Relaxed crystal structures

CsNb6Se8 (P-3), relaxed in r2SCAN+rVV10:
{"group": "P-3", "cell": {"a": 10.22, "c": 3.492}, "sites": [["Cs", "1a", 0, 0, 0], ["Nb", "6g", 0.1038, 0.4868, 0.2482], ["Se", "2d", "1/3", "2/3", 0.7491], ["Se", "6g", 0.0628, 0.7161, 0.2547]]}

PbNb6Se8 (P-3), relaxed in r2SCAN+rVV10:
{"group": "P-3", "cell": {"a": 10.064, "c": 3.475}, "sites": [["Pb", "1a", 0, 0, 0], ["Nb", "6g", 0.1051, 0.4876, 0.2481], ["Se", "2d", "1/3", "2/3", 0.7492], ["Se", "6g", 0.059, 0.7218, 0.2527]]}

KNb6S8 (P-3), relaxed in r2SCAN+rVV10:
{"group": "P-3", "cell": {"a": 9.645, "c": 3.391}, "sites": [["K", "1a", 0, 0, 0], ["Nb", "6g", 0.1099, 0.4862, 0.2492], ["S", "2d", "1/3", "2/3", 0.7495], ["S", "6g", 0.0583, 0.7136, 0.2521]]}

PbNb6S8 (P-3), relaxed in r2SCAN+rVV10:
{"group": "P-3", "cell": {"a": 9.617, "c": 3.379}, "sites": [["Pb", "1a", 0, 0, 0], ["Nb", "6g", 0.1104, 0.4865, 0.2487], ["S", "2d", "1/3", "2/3", 0.7492], ["S", "6g", 0.0569, 0.715, 0.252]]}

LaNb6S8 (P-3), relaxed in r2SCAN+rVV10:
{"group": "P-3", "cell": {"a": 9.488, "c": 3.427}, "sites": [["La", "1a", 0, 0, 0], ["Nb", "6g", 0.1111, 0.487, 0.2471], ["S", "2d", "1/3", "2/3", 0.747], ["S", "6g", 0.054, 0.7187, 0.2563]]}

InNb6S8 (P-3), relaxed in r2SCAN+rVV10:
{"group": "P-3", "cell": {"a": 9.661, "c": 3.358}, "sites": [["In", "1a", 0, 0, 0], ["Nb", "6g", 0.11, 0.4858, 0.2492], ["S", "2d", "1/3", "2/3", 0.7494], ["S", "6g", 0.0586, 0.7143, 0.2517]]}

BiNb6S8 (P-3), relaxed in r2SCAN+rVV10:
{"group": "P-3", "cell": {"a": 9.626, "c": 3.356}, "sites": [["Bi", "1a", 0, 0, 0], ["Nb", "6g", 0.112, 0.4865, 0.2494], ["S", "2d", "1/3", "2/3", 0.7496], ["S", "6g", 0.0557, 0.7149, 0.2497]]}

InNb6Te8 (P-3), relaxed in r2SCAN+rVV10:
{"group": "P-3", "cell": {"a": 10.737, "c": 3.655}, "sites": [["In", "1a", 0, 0, 0], ["Nb", "6g", 0.1003, 0.4882, 0.2486], ["Te", "2d", "1/3", "2/3", 0.7492], ["Te", "6g", 0.0636, 0.7283, 0.2526]]}

BaNb6S8 (P-3), relaxed in r2SCAN+rVV10:
{"group": "P-3", "cell": {"a": 9.615, "c": 3.429}, "sites": [["Ba", "1a", 0, 0, 0], ["Nb", "6g", 0.1098, 0.4872, 0.2484], ["S", "2d", "1/3", "2/3", 0.7489], ["S", "6g", 0.0566, 0.7139, 0.2544]]}

InNb6Se2S6 (P-3), relaxed in r2SCAN+rVV10:
{"group": "P-3", "cell": {"a": 9.828, "c": 3.409}, "sites": [["In", "1a", 0, 0, 0], ["Nb", "6g", 0.103, 0.481, 0.2494], ["Se", "2d", "1/3", "2/3", 0.7495], ["S", "6g", 0.0631, 0.7136, 0.2513]]}
